Relaxed structures: Cmc21 Ge2ON2(100) on R-3c InF3(01-12)

1 cell of Ge2ON2(100) on 1 of InF3(01-12), with [001] along [2-1-10]; the film is strained by +0.0% and −0.5% in the plane and +0.3% along its normal. The learned potential PET-MAD placed the film on the substrate, for up to three pairs of terminations. DFT then relaxed up to 6 Å on each side of the interface, with the rest of the substrate held and the rest of the film rigid, and the same atoms of each slab alone.

The interface (30 F, 16 Ge, 10 In, 16 N and 8 O atoms), relaxed in r2SCAN+rVV10:
80
Lattice="5.0827 0 0 0 5.7461 0 0 0 51.2" pbc="T T F"
F 1.65 5.462 6.675
F 3.549 3.515 7.846
F 4.266 0.676 7.935
In 2.543 5.303 8.399
In 5.052 2.406 8.646
F 1.706 1.412 9.054
F 0.923 4.131 9.125
F 3.249 5.039 10.366
F 4.193 2.148 10.49
F 0.872 0.093 11.724
F 1.653 2.967 11.729
In 0 1.875 12.329
In 2.541 4.748 12.329
F 3.409 0.795 12.929
F 4.215 3.668 12.929
F 0.805 1.563 14.222
F 1.736 4.436 14.222
F 3.409 2.33 15.514
F 4.215 5.204 15.514
In 0 1.25 16.114
In 2.541 4.123 16.114
F 1.673 0.17 16.714
F 0.868 3.043 16.714
F 4.277 0.938 18.006
F 3.347 3.811 18.006
F 1.673 1.705 19.299
F 0.868 4.579 19.299
In 0.005 0.622 19.914
In 2.545 3.498 19.868
F 4.198 2.407 20.498
F 3.409 5.284 20.483
F 1.742 3.207 21.744
F 0.727 0.337 21.843
F 3.458 1.164 23.225
F 4.306 3.993 23.203
In 2.57 2.965 23.61
In 0.069 0.067 23.817
F 0.878 1.966 24.218
F 1.88 4.805 24.177
F 2.865 2.675 25.755
O 4.741 5.564 25.788
Ge 0.324 0.315 27.282
Ge 2.94 2.104 27.45
N 2.13 0.498 27.604
N 4.704 1.969 27.709
N 2.136 3.396 28.425
N 4.708 4.882 28.531
Ge 2.911 5.027 28.749
Ge 0.359 3.234 28.786
O 5.029 2.696 30.404
O 2.453 5.532 30.373
Ge 0.373 3.259 32.005
Ge 2.913 5.041 32.005
N 2.162 3.397 32.296
N 4.703 4.902 32.296
N 2.16 0.525 33.128
N 4.704 2.03 33.133
Ge 0.372 0.386 33.423
Ge 2.914 2.167 33.421
O 2.456 2.67 35.045
O 5 5.626 35.046
Ge 0.373 0.386 36.669
Ge 2.913 2.168 36.669
N 2.162 0.524 36.96
N 4.703 2.03 36.961
N 2.16 3.398 37.792
N 4.704 4.904 37.798
Ge 0.372 3.259 38.088
Ge 2.914 5.04 38.085
O 5.01 2.759 39.714
O 2.517 5.571 39.714
Ge 0.392 3.244 41.338
Ge 2.877 4.989 41.334
N 2.175 3.343 41.582
N 4.655 4.844 41.713
Ge 0.411 0.497 42.371
N 2.157 0.524 42.429
N 4.649 2.028 42.428
Ge 2.854 2.238 42.976
O 2.491 2.651 44.518

The strained slab of Cmc21 Ge2ON2(100) alone (16 Ge, 16 N and 8 O atoms), relaxed in r2SCAN+rVV10:
40
Lattice="5.0827 0 0 0 5.7461 0 0 0 32" pbc="T T F"
O 4.975 5.584 6.587
Ge 0.335 0.341 8.079
N 2.125 0.582 8.631
Ge 2.978 2.113 8.635
N 4.726 2.067 8.616
N 2.137 3.5 9.331
N 4.744 5.006 9.517
Ge 0.356 3.349 9.715
Ge 2.956 5.105 9.707
O 5.077 2.74 11.329
O 2.457 5.552 11.336
Ge 0.398 3.278 12.953
Ge 2.938 5.059 12.953
N 2.187 3.416 13.244
N 4.729 4.921 13.245
N 2.186 0.544 14.077
N 4.729 2.049 14.082
Ge 0.397 0.405 14.372
Ge 2.939 2.186 14.369
O 2.482 2.689 15.993
O 5.026 5.645 15.995
Ge 0.398 0.405 17.618
Ge 2.938 2.187 17.617
N 2.187 0.543 17.909
N 4.729 2.048 17.909
N 2.186 3.417 18.741
N 4.729 4.922 18.746
Ge 0.397 3.278 19.036
Ge 2.939 5.059 19.033
O 5.035 2.778 20.662
O 2.542 5.589 20.662
Ge 0.417 3.263 22.286
Ge 2.902 5.008 22.282
N 2.2 3.362 22.53
N 4.681 4.863 22.661
Ge 0.436 0.516 23.32
N 2.182 0.542 23.378
N 4.674 2.047 23.377
Ge 2.88 2.257 23.925
O 2.516 2.67 25.467
